Relaxed structures from a DFT study of the etch step (*O)SiF3 + CH2F2(g) → *OCH2F + SiF4(g) (CH2F2 breaking the last Si-O back bond; once the site has reacted with 2 HF) on α-cristobalite SiO2(101) with 4.9 single silanols per nm²

They can include metastable forms, forms that only their symmetry keeps from distorting, and reference structures, such as a clean host or a free molecule. Many lattices were held, and may come from another functional. Learned potentials proposed many of the starting structures, and made any amorphous part.

A slab (1 C, 5 F, 19 H, 63 O and 32 Si atoms), relaxed in r2SCAN+rVV10 with the first 40 atoms held:
120
Lattice="12.8567 0 0 -2.0524 12.6918 0 0 0 25" pbc="T T F"
H 7.08 2.814 6
H 3.353 5.987 6
H -0.375 9.16 6
H 8.755 12.333 6
H 1.73 0.184 6.474
H 10.859 3.357 6.474
H 7.132 6.53 6.474
H 3.405 9.703 6.474
O 5.86 1.102 7.332
O 2.133 4.275 7.332
O 11.262 7.448 7.332
O 7.535 10.621 7.332
Si 6.589 2.542 7.355
Si 2.862 5.715 7.355
Si -0.866 8.888 7.355
Si 8.264 12.061 7.355
Si 2.254 0.295 7.843
O 9.267 0.518 7.774
Si 11.383 3.467 7.843
O 5.539 3.691 7.774
Si 7.656 6.64 7.843
O 1.812 6.864 7.774
Si 3.929 9.813 7.843
O 10.941 10.037 7.774
O 0 2.816 7.898
O 9.129 5.989 7.898
O 5.402 9.162 7.898
O 1.675 12.335 7.898
Si 5.232 0.017 8.345
O 2.383 1.84 8.29
Si 1.505 3.19 8.345
O 11.512 5.013 8.29
Si 10.634 6.363 8.345
O 7.785 8.186 8.29
Si 6.907 9.536 8.345
O 4.058 11.358 8.29
O 7.806 2.577 8.414
O 4.078 5.75 8.414
O 0.351 8.923 8.414
O 9.481 12.096 8.414
Si 9.103 1.719 8.848
Si 10.777 11.238 8.846
O 10.409 2.669 8.871
Si 5.378 4.891 8.855
O 6.679 5.849 8.862
Si 1.65 8.064 8.856
O 2.954 9.02 8.864
O -0.775 12.19 8.866
O 1.551 3.883 9.801
O 10.657 7.046 9.807
O 6.946 10.152 9.832
O 5.276 0.603 9.852
O 5.208 4.291 10.343
O 10.529 10.669 10.335
O 8.901 1.125 10.353
O 1.454 7.499 10.356
H 5.394 11.977 10.924
O 0.216 2.185 11.224
O 9.124 5.468 11.203
Si 9.968 6.847 11.246
Si 4.537 0.421 11.287
Si 0.922 3.643 11.261
Si 6.229 9.967 11.269
O 1.676 11.703 11.251
O 5.453 8.558 11.351
O 3.539 1.681 11.51
O 5.178 11.196 11.453
O -0.149 4.806 11.597
O 8.989 8.084 11.59
Si 9.527 1.465 11.814
Si 11.056 10.863 11.849
Si 5.695 4.516 11.876
Si 1.927 7.714 11.895
O 10.983 0.812 11.989
O -0.367 10.15 12.017
O 9.635 3.048 12.067
O 7.18 3.922 12.119
O 3.39 7.082 12.13
O 5.783 6.09 12.213
O -1.586 12.424 12.222
Si 12.528 1.133 12.324
Si 8.715 4.361 12.316
O 2.028 9.279 12.279
Si 1.147 10.633 12.347
O 2.08 3.7 12.385
O 11.13 6.802 12.371
Si 4.932 7.45 12.426
O 7.388 10.048 12.4
O 5.576 0.492 12.525
H 4.107 12.417 12.627
Si 3.365 2.761 12.713
Si -0.406 5.941 12.73
O 4.664 3.717 12.832
O 0.865 6.931 12.838
Si 8.711 9.183 12.752
O 8.567 0.763 12.916
O 9.979 10.188 12.853
O -0.18 1.761 13.817
O 8.98 4.962 13.803
O 1.255 11.382 13.784
O 5.088 8.006 13.935
O 2.985 2.004 14.101
H 9.901 4.955 14.106
O -0.794 5.229 14.146
H 0.7 1.685 14.218
O 8.376 8.455 14.166
H 3.417 1.156 14.27
H 8.779 7.597 14.342
H 5.977 8.2 14.255
Si 8.583 0.09 14.358
H -0.319 4.427 14.39
H 0.733 11.02 14.51
F 5.394 11.708 14.458
F 7.906 12.083 14.668
H 10.389 11.811 14.888
F -1.011 10.513 15.368
F 8.347 1.161 15.477
C -1.751 11.627 15.688
F -0.879 12.675 15.769
H 10.654 11.466 16.669

A slab (1 C, 5 F, 19 H, 63 O and 32 Si atoms), relaxed in r2SCAN+rVV10 with the first 40 atoms held:
120
Lattice="12.8567 0 0 -2.0524 12.6918 0 0 0 25" pbc="T T F"
H 7.08 2.814 6
H 3.353 5.987 6
H -0.375 9.16 6
H 8.755 12.333 6
H 1.73 0.184 6.474
H 10.859 3.357 6.474
H 7.132 6.53 6.474
H 3.405 9.703 6.474
O 5.86 1.102 7.332
O 2.133 4.275 7.332
O 11.262 7.448 7.332
O 7.535 10.621 7.332
Si 6.589 2.542 7.355
Si 2.862 5.715 7.355
Si -0.866 8.888 7.355
Si 8.264 12.061 7.355
Si 2.254 0.295 7.843
O 9.267 0.518 7.774
Si 11.383 3.467 7.843
O 5.539 3.691 7.774
Si 7.656 6.64 7.843
O 1.812 6.864 7.774
Si 3.929 9.813 7.843
O 10.941 10.037 7.774
O 0 2.816 7.898
O 9.129 5.989 7.898
O 5.402 9.162 7.898
O 1.675 12.335 7.898
Si 5.232 0.017 8.345
O 2.383 1.84 8.29
Si 1.505 3.19 8.345
O 11.512 5.013 8.29
Si 10.634 6.363 8.345
O 7.785 8.186 8.29
Si 6.907 9.536 8.345
O 4.058 11.358 8.29
O 7.806 2.577 8.414
O 4.078 5.75 8.414
O 0.351 8.923 8.414
O 9.481 12.096 8.414
Si 9.104 1.718 8.847
Si 10.778 11.238 8.844
O 10.408 2.67 8.869
Si 5.378 4.891 8.853
O 6.678 5.85 8.861
Si 1.651 8.065 8.856
O 2.954 9.021 8.863
O -0.775 12.191 8.864
O 5.275 0.608 9.85
O 1.55 3.89 9.798
O 10.639 7.042 9.812
O 6.942 10.156 9.829
O 8.916 1.106 10.348
O 5.208 4.286 10.338
O 10.541 10.661 10.329
O 1.457 7.501 10.357
H 5.386 11.999 10.908
O 0.156 2.236 11.212
O 9.087 5.516 11.25
O 1.654 11.729 11.249
Si 4.521 0.442 11.278
Si 0.897 3.674 11.25
Si 9.952 6.881 11.26
O 5.424 8.576 11.339
Si 6.205 9.983 11.258
O 5.156 11.216 11.427
O 3.528 1.709 11.485
O -0.147 4.863 11.575
O 8.997 8.14 11.596
Si 9.523 1.479 11.81
Si 11.057 10.904 11.841
Si 5.688 4.526 11.869
Si 1.923 7.735 11.895
O 10.973 0.828 12.045
O 9.627 3.069 12.001
O 7.166 3.925 12.128
O 3.38 7.099 12.149
O -0.378 10.175 12.05
O -1.569 12.472 12.147
O 5.775 6.104 12.186
Si 12.527 1.162 12.322
Si 8.703 4.365 12.326
O 2.027 9.306 12.258
Si 1.142 10.654 12.348
O 2.05 3.705 12.385
O 11.118 6.835 12.382
Si 4.928 7.461 12.42
O 7.353 10.064 12.398
O 5.548 0.517 12.526
H 4.078 12.443 12.636
Si 3.349 2.782 12.693
Si -0.413 5.976 12.727
Si 8.703 9.246 12.746
O 4.642 3.743 12.823
O 0.852 6.973 12.845
O 9.958 10.266 12.844
O 8.539 0.809 12.911
O -0.112 1.774 13.813
O 8.974 4.877 13.838
O 1.276 11.389 13.793
O 5.112 8.01 13.928
H 0.804 1.746 14.134
O 2.981 2.004 14.079
H 9.9 4.927 14.121
O -0.791 5.243 14.135
H 3.468 1.185 14.246
H 6.011 8.155 14.25
O 8.381 8.566 14.187
Si 8.505 0.132 14.351
H -0.296 4.455 14.383
F 5.312 11.75 14.408
H 0.72 11.051 14.503
H 9.058 8.014 14.591
F 7.812 12.118 14.71
F -1.195 11.194 15.216
H 9.728 10.696 15.393
F 8.224 1.198 15.464
F 10.969 9.125 15.554
C 10.693 10.433 15.826
H 10.77 10.588 16.904

A slab (1 C, 5 F, 19 H, 63 O and 32 Si atoms), relaxed in r2SCAN+rVV10 with the first 40 atoms held:
120
Lattice="12.8567 0 0 -2.0524 12.6918 0 0 0 25" pbc="T T F"
H 7.08 2.814 6
H 3.353 5.987 6
H -0.375 9.16 6
H 8.755 12.333 6
H 1.73 0.184 6.474
H 10.859 3.357 6.474
H 7.132 6.53 6.474
H 3.405 9.703 6.474
O 5.86 1.102 7.332
O 2.133 4.275 7.332
O 11.262 7.448 7.332
O 7.535 10.621 7.332
Si 6.589 2.542 7.355
Si 2.862 5.715 7.355
Si -0.866 8.888 7.355
Si 8.264 12.061 7.355
Si 2.254 0.295 7.843
O 9.267 0.518 7.774
Si 11.383 3.467 7.843
O 5.539 3.691 7.774
Si 7.656 6.64 7.843
O 1.812 6.864 7.774
Si 3.929 9.813 7.843
O 10.941 10.037 7.774
O 0 2.816 7.898
O 9.129 5.989 7.898
O 5.402 9.162 7.898
O 1.675 12.335 7.898
Si 5.232 0.017 8.345
O 2.383 1.84 8.29
Si 1.505 3.19 8.345
O 11.512 5.013 8.29
Si 10.634 6.363 8.345
O 7.785 8.186 8.29
Si 6.907 9.536 8.345
O 4.058 11.358 8.29
O 7.806 2.577 8.414
O 4.078 5.75 8.414
O 0.351 8.923 8.414
O 9.481 12.096 8.414
Si 5.38 4.894 8.848
Si 9.105 1.719 8.851
O 10.409 2.67 8.868
O 6.679 5.851 8.86
Si 1.65 8.064 8.852
O 2.952 9.022 8.862
Si 10.777 11.236 8.85
O -0.779 12.193 8.862
O 1.532 3.855 9.815
O 10.668 7.064 9.798
O 6.963 10.158 9.826
O 5.248 0.612 9.857
O 5.214 4.298 10.336
O 1.463 7.468 10.34
O 10.539 10.66 10.339
O 8.914 1.126 10.362
H 5.575 12.087 10.88
O 9.069 5.571 11.199
Si 9.96 6.918 11.234
O 1.528 11.759 11.18
Si 4.491 0.41 11.281
O 0.075 2.251 11.264
Si 0.869 3.661 11.268
O 5.354 8.67 11.334
Si 6.228 10.021 11.257
O 5.256 11.326 11.389
O 3.598 1.721 11.606
O -0.137 4.884 11.585
O 9.006 8.173 11.557
Si 9.459 1.555 11.842
Si 5.698 4.603 11.853
Si 1.923 7.75 11.871
Si 11.02 10.903 11.865
O 9.636 3.149 11.964
O 7.168 3.992 12.134
O 5.797 6.19 12.119
O 2.024 9.336 12.146
O -0.411 10.196 12.104
O 10.876 0.864 12.152
O 3.377 7.121 12.16
O -1.659 12.48 12.164
Si 8.709 4.438 12.294
Si 1.118 10.664 12.317
H 4.163 12.257 12.348
Si 12.446 1.169 12.37
O 2.025 3.668 12.398
O 11.11 6.848 12.369
Si 4.921 7.521 12.406
O 7.352 10.05 12.408
O 5.533 0.249 12.521
Si 3.382 2.856 12.746
Si -0.411 6.009 12.724
O 4.64 3.866 12.825
O 0.848 7.012 12.835
Si 8.693 9.224 12.757
O 8.357 1.027 12.9
O 9.943 10.245 12.874
O 8.998 4.975 13.799
O 1.265 11.296 13.803
O -0.153 1.752 13.87
O 5.122 8.044 13.919
H 2.108 11.724 13.99
H 9.923 4.968 14.091
O -0.794 5.295 14.14
O 8.362 8.452 14.147
H 0.761 1.718 14.186
O 3.078 2.197 14.202
H 6.018 8.231 14.228
H 8.817 7.627 14.345
Si 7.773 1.045 14.383
H -0.25 4.563 14.447
F 6.583 2.06 14.545
F 8.101 11.82 14.614
H 3.832 1.89 14.714
F 5.193 12.318 14.786
F 8.871 1.507 15.409
H 9.915 11.455 15.372
C 9.013 12.022 15.619
H 11.227 0.404 15.724
F 8.479 11.533 16.768

A slab (1 C, 5 F, 19 H, 63 O and 32 Si atoms), relaxed in r2SCAN+rVV10 with the first 40 atoms held:
120
Lattice="12.8567 0 0 -2.0524 12.6918 0 0 0 25" pbc="T T F"
H 7.08 2.814 6
H 3.353 5.987 6
H -0.375 9.16 6
H 8.755 12.333 6
H 1.73 0.184 6.474
H 10.859 3.357 6.474
H 7.132 6.53 6.474
H 3.405 9.703 6.474
O 5.86 1.102 7.332
O 2.133 4.275 7.332
O 11.262 7.448 7.332
O 7.535 10.621 7.332
Si 6.589 2.542 7.355
Si 2.862 5.715 7.355
Si -0.866 8.888 7.355
Si 8.264 12.061 7.355
Si 2.254 0.295 7.843
O 9.267 0.518 7.774
Si 11.383 3.467 7.843
O 5.539 3.691 7.774
Si 7.656 6.64 7.843
O 1.812 6.864 7.774
Si 3.929 9.813 7.843
O 10.941 10.037 7.774
O 0 2.816 7.898
O 9.129 5.989 7.898
O 5.402 9.162 7.898
O 1.675 12.335 7.898
Si 5.232 0.017 8.345
O 2.383 1.84 8.29
Si 1.505 3.19 8.345
O 11.512 5.013 8.29
Si 10.634 6.363 8.345
O 7.785 8.186 8.29
Si 6.907 9.536 8.345
O 4.058 11.358 8.29
O 7.806 2.577 8.414
O 4.078 5.75 8.414
O 0.351 8.923 8.414
O 9.481 12.096 8.414
Si 9.106 1.718 8.849
Si 10.779 11.238 8.848
O 10.408 2.671 8.867
Si 5.379 4.893 8.856
O 6.679 5.85 8.861
Si 1.647 8.065 8.85
O 2.954 9.018 8.866
O -0.774 12.192 8.863
O 1.547 3.878 9.802
O 10.663 7.044 9.807
O 6.943 10.142 9.837
O 5.264 0.607 9.851
O 1.417 7.492 10.341
O 10.549 10.674 10.34
O 8.931 1.11 10.353
O 5.212 4.311 10.352
H 5.47 12.016 10.932
O 0.122 2.234 11.217
O 9.066 5.562 11.243
Si 4.526 0.434 11.285
Si 0.885 3.661 11.251
Si 9.966 6.903 11.25
Si 6.242 9.987 11.287
O 1.627 11.738 11.257
O 5.44 8.598 11.405
O 3.558 1.708 11.529
O 5.211 11.241 11.452
O -0.152 4.858 11.571
O 9.031 8.177 11.562
Si 9.506 1.53 11.819
O 9.651 3.124 11.949
Si 5.694 4.55 11.885
Si 1.921 7.704 11.866
Si 11.067 10.916 11.854
O 3.379 7.053 12.045
O 10.932 0.85 12.119
O 7.173 3.943 12.132
O -0.362 10.199 12.053
O 5.786 6.123 12.229
O 2.045 9.275 12.234
O -1.593 12.488 12.17
Si 12.499 1.176 12.349
Si 8.709 4.398 12.31
Si 1.169 10.628 12.346
O 2.042 3.694 12.381
O 11.125 6.837 12.38
Si 4.895 7.459 12.435
O 7.397 10.077 12.417
O 5.591 0.438 12.507
H 4.118 12.346 12.501
Si 3.354 2.801 12.713
Si -0.411 5.968 12.724
O 4.644 3.766 12.833
O 0.862 6.957 12.841
Si 8.741 9.24 12.752
O 8.445 0.959 12.898
O 9.991 10.262 12.867
O -0.108 1.817 13.822
O 8.997 4.883 13.83
O 1.348 11.296 13.82
O 4.889 7.988 13.954
H 0.807 1.781 14.144
O 2.979 2.053 14.112
H 9.926 4.928 14.102
O -0.792 5.233 14.13
O 8.415 8.516 14.162
Si 7.94 0.839 14.398
H 3.516 1.289 14.355
H -0.334 4.414 14.351
H 5.684 8.295 14.407
H 9.008 7.857 14.529
H 1.704 10.739 14.517
F 5.202 12.133 14.62
F 6.937 1.969 14.799
H 7.572 10.726 15.316
F 9.154 0.9 15.398
F 6.17 9.469 16.005
C 7.157 10.384 16.266
H 6.727 11.182 16.876
F 8.129 9.758 16.977

A slab (1 C, 1 F, 19 H, 63 O and 31 Si atoms), relaxed in r2SCAN+rVV10 with the first 40 atoms held:
115
Lattice="12.8567 0 0 -2.0524 12.6918 0 0 0 25" pbc="T T F"
H 7.08 2.814 6
H 3.353 5.987 6
H -0.375 9.16 6
H 8.755 12.333 6
H 1.73 0.184 6.474
H 10.859 3.357 6.474
H 7.132 6.53 6.474
H 3.405 9.703 6.474
O 5.86 1.102 7.332
O 2.133 4.275 7.332
O 11.262 7.448 7.332
O 7.535 10.621 7.332
Si 6.589 2.542 7.355
Si 2.862 5.715 7.355
Si -0.866 8.888 7.355
Si 8.264 12.061 7.355
Si 2.254 0.295 7.843
O 9.267 0.518 7.774
Si 11.383 3.467 7.843
O 5.539 3.691 7.774
Si 7.656 6.64 7.843
O 1.812 6.864 7.774
Si 3.929 9.813 7.843
O 10.941 10.037 7.774
O 0 2.816 7.898
O 9.129 5.989 7.898
O 5.402 9.162 7.898
O 1.675 12.335 7.898
Si 5.232 0.017 8.345
O 2.383 1.84 8.29
Si 1.505 3.19 8.345
O 11.512 5.013 8.29
Si 10.634 6.363 8.345
O 7.785 8.186 8.29
Si 6.907 9.536 8.345
O 4.058 11.358 8.29
O 7.806 2.577 8.414
O 4.078 5.75 8.414
O 0.351 8.923 8.414
O 9.481 12.096 8.414
Si 9.11 1.724 8.84
Si 10.777 11.237 8.848
O 10.409 2.679 8.866
Si 5.378 4.892 8.852
O 6.681 5.845 8.864
Si 1.651 8.066 8.855
O 2.954 9.02 8.865
O -0.773 12.189 8.866
O 5.264 0.626 9.846
O 1.522 3.848 9.816
O 10.658 7.015 9.82
O 6.916 10.154 9.833
O 8.953 1.148 10.347
O 5.19 4.293 10.34
O 10.541 10.661 10.337
O 1.451 7.502 10.356
O 0.072 2.188 11.235
O 9.095 5.442 11.22
Si 4.531 0.466 11.276
Si 0.842 3.616 11.254
Si 9.954 6.816 11.252
O 5.538 8.43 11.276
Si 6.216 9.903 11.273
O 1.706 11.737 11.339
O 3.44 1.667 11.444
O -0.195 4.813 11.569
O 8.978 8.059 11.568
O 5.053 10.973 11.586
Si 9.477 1.462 11.838
Si 5.653 4.478 11.881
Si 1.92 7.699 11.896
Si 11.05 10.869 11.858
H 5.319 11.858 11.864
O -0.351 10.203 12.039
O 9.593 3.036 12.14
O 7.136 3.867 12.119
O 3.39 7.081 12.125
O 10.894 0.8 12.207
O -1.645 12.438 12.215
Si 8.663 4.349 12.34
O 5.752 6.029 12.289
O 2.012 9.258 12.312
Si 12.47 1.137 12.386
O 1.993 3.654 12.393
O 11.104 6.785 12.392
Si 4.942 7.425 12.406
O 7.399 10.026 12.384
Si 1.172 10.632 12.387
O 5.551 0.601 12.528
H 6.423 1.014 12.45
Si 3.291 2.722 12.67
Si -0.425 5.922 12.731
Si 8.714 9.155 12.734
O 8.32 0.72 12.754
O 4.603 3.66 12.801
O 0.853 6.909 12.83
O 9.99 10.15 12.848
O 8.885 4.989 13.819
O -0.106 1.788 13.85
O 5.108 8.055 13.887
O 1.295 11.334 13.856
C 8.503 0.379 14.099
H 0.823 1.766 14.134
O 2.927 1.937 14.055
O -0.778 5.188 14.142
O 8.371 8.412 14.142
H 3.399 1.112 14.227
H 9.786 4.925 14.169
H 6.01 8.203 14.2
H 7.386 12.521 14.238
H -0.356 4.34 14.325
H 8.739 7.533 14.29
H 5.576 12.503 14.421
H 1.298 10.757 14.623
F 8.575 1.535 14.847

A slab (1 C, 1 F, 19 H, 63 O and 31 Si atoms), relaxed in r2SCAN+rVV10 with the first 40 atoms held:
115
Lattice="12.8567 0 0 -2.0524 12.6918 0 0 0 25" pbc="T T F"
H 7.08 2.814 6
H 3.353 5.987 6
H -0.375 9.16 6
H 8.755 12.333 6
H 1.73 0.184 6.474
H 10.859 3.357 6.474
H 7.132 6.53 6.474
H 3.405 9.703 6.474
O 5.86 1.102 7.332
O 2.133 4.275 7.332
O 11.262 7.448 7.332
O 7.535 10.621 7.332
Si 6.589 2.542 7.355
Si 2.862 5.715 7.355
Si -0.866 8.888 7.355
Si 8.264 12.061 7.355
Si 2.254 0.295 7.843
O 9.267 0.518 7.774
Si 11.383 3.467 7.843
O 5.539 3.691 7.774
Si 7.656 6.64 7.843
O 1.812 6.864 7.774
Si 3.929 9.813 7.843
O 10.941 10.037 7.774
O 0 2.816 7.898
O 9.129 5.989 7.898
O 5.402 9.162 7.898
O 1.675 12.335 7.898
Si 5.232 0.017 8.345
O 2.383 1.84 8.29
Si 1.505 3.19 8.345
O 11.512 5.013 8.29
Si 10.634 6.363 8.345
O 7.785 8.186 8.29
Si 6.907 9.536 8.345
O 4.058 11.358 8.29
O 7.806 2.577 8.414
O 4.078 5.75 8.414
O 0.351 8.923 8.414
O 9.481 12.096 8.414
Si 9.108 1.723 8.843
Si 10.778 11.237 8.848
O 10.409 2.675 8.868
Si 5.379 4.892 8.852
O 6.68 5.848 8.862
Si 1.651 8.066 8.855
O 2.954 9.021 8.864
O -0.773 12.189 8.865
O 1.519 3.857 9.812
O 10.653 7.028 9.814
O 6.944 10.149 9.832
O 5.281 0.61 9.854
O 8.926 1.135 10.349
O 5.196 4.291 10.337
O 10.542 10.662 10.336
O 1.453 7.504 10.357
H 5.344 11.955 11.03
O 0.047 2.222 11.231
Si 0.83 3.642 11.25
O 9.069 5.484 11.216
Si 9.938 6.85 11.243
Si 4.534 0.499 11.29
O 5.462 8.52 11.326
Si 6.208 9.95 11.26
O 1.696 11.771 11.344
O 3.445 1.703 11.444
O 5.106 11.121 11.451
O -0.196 4.851 11.555
O 8.97 8.102 11.551
Si 9.455 1.485 11.843
Si 5.648 4.513 11.879
Si 1.906 7.723 11.9
Si 11.038 10.895 11.858
O 9.582 3.069 12.081
O 7.128 3.913 12.141
O -0.364 10.231 12.057
O 10.877 0.823 12.194
O 5.748 6.078 12.238
O 3.368 7.099 12.157
O -1.66 12.467 12.194
Si 8.66 4.378 12.332
O 2.004 9.288 12.289
Si 12.45 1.164 12.378
O 1.975 3.674 12.393
O 11.085 6.815 12.386
Si 4.919 7.453 12.426
O 7.368 10.047 12.395
Si 1.163 10.662 12.389
O 5.529 0.721 12.538
H 6.499 0.696 12.507
Si 3.29 2.762 12.669
Si -0.442 5.953 12.721
Si 8.697 9.184 12.728
O 8.313 0.785 12.793
O 4.578 3.731 12.804
O 0.827 6.948 12.833
O 9.964 10.189 12.846
O -0.122 1.806 13.843
O 8.919 4.994 13.814
O 5.101 8.038 13.924
O 1.301 11.346 13.862
H 7.383 12.284 14.04
C 8.572 0.262 14.062
H 0.806 1.78 14.131
O 2.932 1.979 14.056
H 9.83 4.938 14.141
O -0.804 5.211 14.126
O 8.362 8.428 14.131
H 6.005 8.182 14.23
H 3.45 1.189 14.255
H -0.362 4.377 14.325
H 8.763 7.567 14.292
H 5.613 12.458 14.413
H 1.245 10.769 14.628
F 8.866 1.298 14.926

A slab (1 C, 1 F, 19 H, 63 O and 31 Si atoms), relaxed in r2SCAN+rVV10 with the first 40 atoms held:
115
Lattice="12.8567 0 0 -2.0524 12.6918 0 0 0 25" pbc="T T F"
H 7.08 2.814 6
H 3.353 5.987 6
H -0.375 9.16 6
H 8.755 12.333 6
H 1.73 0.184 6.474
H 10.859 3.357 6.474
H 7.132 6.53 6.474
H 3.405 9.703 6.474
O 5.86 1.102 7.332
O 2.133 4.275 7.332
O 11.262 7.448 7.332
O 7.535 10.621 7.332
Si 6.589 2.542 7.355
Si 2.862 5.715 7.355
Si -0.866 8.888 7.355
Si 8.264 12.061 7.355
Si 2.254 0.295 7.843
O 9.267 0.518 7.774
Si 11.383 3.467 7.843
O 5.539 3.691 7.774
Si 7.656 6.64 7.843
O 1.812 6.864 7.774
Si 3.929 9.813 7.843
O 10.941 10.037 7.774
O 0 2.816 7.898
O 9.129 5.989 7.898
O 5.402 9.162 7.898
O 1.675 12.335 7.898
Si 5.232 0.017 8.345
O 2.383 1.84 8.29
Si 1.505 3.19 8.345
O 11.512 5.013 8.29
Si 10.634 6.363 8.345
O 7.785 8.186 8.29
Si 6.907 9.536 8.345
O 4.058 11.358 8.29
O 7.806 2.577 8.414
O 4.078 5.75 8.414
O 0.351 8.923 8.414
O 9.481 12.096 8.414
Si 9.108 1.723 8.839
Si 5.373 4.892 8.847
Si 10.778 11.238 8.85
O 10.408 2.678 8.868
O 6.683 5.838 8.866
Si 1.654 8.067 8.853
O 2.954 9.023 8.864
O -0.773 12.19 8.866
O 5.272 0.637 9.838
O 1.527 3.855 9.812
O 10.666 6.979 9.837
O 6.92 10.155 9.833
O 8.946 1.147 10.348
O 5.136 4.287 10.325
O 10.552 10.674 10.345
O 1.474 7.504 10.355
O 0.098 2.191 11.233
Si 4.547 0.451 11.266
Si 0.865 3.622 11.258
O 9.097 5.465 11.311
Si 10.005 6.808 11.297
O 5.625 8.375 11.273
Si 6.248 9.873 11.282
O 1.732 11.722 11.314
O 3.453 1.641 11.456
O -0.171 4.81 11.593
O 9.056 8.076 11.595
O 5.048 10.894 11.612
Si 9.489 1.462 11.828
Si 5.65 4.429 11.85
Si 1.964 7.705 11.888
Si 11.078 10.884 11.861
O 7.131 3.773 11.978
O -0.326 10.209 12.03
H 5.242 11.775 11.953
O 3.437 7.085 12.103
O 10.91 0.794 12.171
O 9.601 3.032 12.163
O -1.614 12.453 12.222
Si 8.619 4.314 12.331
O 5.779 5.968 12.292
O 2.055 9.265 12.303
H 6.404 1.078 12.413
Si 12.48 1.142 12.375
O 2.028 3.648 12.385
O 11.156 6.755 12.431
Si 4.996 7.384 12.398
O 7.435 10.019 12.385
Si 1.201 10.628 12.374
O 5.597 0.553 12.5
Si 3.303 2.697 12.68
O 8.347 0.737 12.779
O 4.636 3.608 12.808
Si -0.351 5.914 12.775
O 0.898 6.938 12.827
Si 8.76 9.172 12.75
O 10.024 10.181 12.868
O -0.157 1.804 13.846
O 8.725 4.945 13.825
O 1.323 11.344 13.837
O 5.168 8.01 13.881
O 2.927 1.916 14.062
C 8.443 0.681 14.162
H 3.35 1.059 14.208
H 0.765 1.829 14.153
H -0.577 4.244 14.239
O -0.485 5.202 14.219
H 6.073 8.157 14.188
O 8.417 8.436 14.163
H 8.88 7.614 14.361
H 9.456 0.429 14.491
H 5.638 12.677 14.535
H 8.58 4.339 14.558
H 1.364 10.77 14.606
F 8.143 1.94 14.688

A slab (1 C, 1 F, 19 H, 63 O and 31 Si atoms), relaxed in r2SCAN+rVV10 with the first 40 atoms held:
115
Lattice="12.8567 0 0 -2.0524 12.6918 0 0 0 25" pbc="T T F"
H 7.08 2.814 6
H 3.353 5.987 6
H -0.375 9.16 6
H 8.755 12.333 6
H 1.73 0.184 6.474
H 10.859 3.357 6.474
H 7.132 6.53 6.474
H 3.405 9.703 6.474
O 5.86 1.102 7.332
O 2.133 4.275 7.332
O 11.262 7.448 7.332
O 7.535 10.621 7.332
Si 6.589 2.542 7.355
Si 2.862 5.715 7.355
Si -0.866 8.888 7.355
Si 8.264 12.061 7.355
Si 2.254 0.294 7.843
O 9.266 0.518 7.774
Si 11.383 3.467 7.843
O 5.539 3.691 7.774
Si 7.656 6.64 7.843
O 1.812 6.864 7.774
Si 3.929 9.813 7.843
O 10.942 10.037 7.774
O 0 2.816 7.898
O 9.129 5.989 7.898
O 5.402 9.162 7.898
O 1.675 12.335 7.898
Si 5.232 0.017 8.345
O 2.383 1.84 8.29
Si 1.505 3.19 8.345
O 11.512 5.013 8.29
Si 10.634 6.363 8.345
O 7.785 8.186 8.29
Si 6.907 9.536 8.345
O 4.058 11.358 8.29
O 7.806 2.577 8.414
O 4.078 5.75 8.414
O 0.351 8.923 8.414
O 9.48 12.096 8.414
Si 9.108 1.723 8.844
Si 10.778 11.237 8.848
O 10.409 2.675 8.869
Si 5.378 4.892 8.853
O 6.679 5.848 8.863
Si 1.651 8.066 8.856
O 2.954 9.022 8.864
O -0.774 12.189 8.866
O 1.519 3.857 9.812
O 10.65 7.029 9.814
O 6.945 10.152 9.83
O 5.283 0.61 9.855
O 8.928 1.131 10.349
O 5.196 4.291 10.338
O 10.541 10.659 10.335
O 1.455 7.506 10.359
H 5.325 11.948 11.002
O 0.041 2.229 11.233
Si 0.83 3.646 11.25
O 9.068 5.487 11.221
Si 9.936 6.853 11.245
Si 4.535 0.502 11.29
O 5.465 8.521 11.325
Si 6.207 9.954 11.257
O 1.694 11.776 11.347
O 3.448 1.708 11.442
O 5.1 11.12 11.443
O -0.192 4.86 11.553
O 8.97 8.108 11.555
Si 9.453 1.484 11.843
Si 5.647 4.513 11.881
Si 1.907 7.727 11.902
Si 11.038 10.897 11.856
O 9.58 3.068 12.076
O 7.127 3.914 12.145
O -0.365 10.235 12.059
O 10.875 0.826 12.202
O 5.747 6.08 12.236
O 3.369 7.104 12.162
O -1.661 12.471 12.181
Si 8.659 4.377 12.334
O 2.005 9.293 12.289
Si 12.45 1.166 12.377
O 1.974 3.675 12.394
O 11.085 6.819 12.387
Si 4.922 7.456 12.427
O 7.366 10.056 12.392
Si 1.162 10.666 12.39
O 5.531 0.72 12.539
H 6.501 0.705 12.504
Si 3.29 2.764 12.67
Si -0.441 5.959 12.72
Si 8.694 9.193 12.729
O 8.311 0.782 12.791
O 4.577 3.733 12.806
O 0.828 6.955 12.835
O 9.964 10.196 12.847
O -0.116 1.797 13.846
O 8.921 4.986 13.818
O 5.109 8.043 13.924
O 1.299 11.347 13.865
C 8.553 0.273 14.068
H 0.815 1.777 14.125
O 2.931 1.978 14.055
H 9.836 4.943 14.137
O -0.804 5.216 14.126
O 8.35 8.444 14.132
H 7.422 12.377 14.09
H 6.016 8.19 14.224
H 3.449 1.189 14.256
H -0.35 4.391 14.335
H 8.767 7.593 14.311
H 5.627 12.383 14.37
H 1.248 10.766 14.628
F 8.703 1.325 14.95
